Relaxed crystal structures

CsSc2Zr2N5 (R-3m), relaxed in r2SCAN:
{"group": "R-3m", "cell": {"a": 3.284, "c": 44.616}, "sites": [["Cs", "3a", 0, 0, 0], ["Zr", "6c", 0, 0, 0.4105], ["Sc", "6c", 0, 0, 0.1954], ["N", "6c", 0, 0, 0.2779], ["N", "6c", 0, 0, 0.1095], ["N", "3b", 0, 0, 0.5]]}

CsY2Zr2N5 (R-3m), relaxed in r2SCAN:
{"group": "R-3m", "cell": {"a": 3.388, "c": 46.082}, "sites": [["Cs", "3a", 0, 0, 0], ["Zr", "6c", 0, 0, 0.4075], ["Y", "6c", 0, 0, 0.1977], ["N", "6c", 0, 0, 0.2792], ["N", "6c", 0, 0, 0.1053], ["N", "3b", 0, 0, 0.5]]}

CsSc4Zr2N7 (R-3m), relaxed in r2SCAN:
{"group": "R-3m", "cell": {"a": 3.257, "c": 60.16}, "sites": [["Cs", "3a", 0, 0, 0], ["Zr", "6c", 0, 0, 0.276], ["Sc", "6c", 0, 0, 0.4359], ["Sc", "6c", 0, 0, 0.1453], ["N", "6c", 0, 0, 0.3744], ["N", "6c", 0, 0, 0.0814], ["N", "6c", 0, 0, 0.2094], ["N", "3b", 0, 0, 0.5]]}

RbZr4N5 (R-3m), relaxed in r2SCAN:
{"group": "R-3m", "cell": {"a": 3.284, "c": 43.984}, "sites": [["Rb", "3a", 0, 0, 0], ["Zr", "6c", 0, 0, 0.4078], ["Zr", "6c", 0, 0, 0.1956], ["N", "6c", 0, 0, 0.2811], ["N", "6c", 0, 0, 0.107], ["N", "3b", 0, 0, 0.5]]}

CsSc2Zr2N5 (P63/mmc), relaxed in r2SCAN:
{"group": "P6_3/mmc", "cell": {"a": 3.284, "c": 29.731}, "sites": [["Cs", "2d", "1/3", "2/3", 0.75], ["Zr", "4e", 0, 0, 0.1343], ["Sc", "4f", "1/3", "2/3", 0.0432], ["N", "2a", 0, 0, 0], ["N", "4f", "1/3", "2/3", 0.9142], ["N", "4f", "1/3", "2/3", 0.1669]]}

CsSc2Zr2N5 (Cmmm), relaxed in r2SCAN:
{"group": "Cmmm", "cell": {"a": 4.45, "b": 16.728, "c": 4.051}, "sites": [["Cs", "2c", 0.5, 0, 0.5], ["Zr", "4i", 0, 0.1221, 0], ["Sc", "4j", 0, 0.3086, 0.5], ["N", "2a", 0, 0, 0], ["N", "4i", 0, 0.3511, 0], ["N", "4j", 0, 0.1774, 0.5]]}
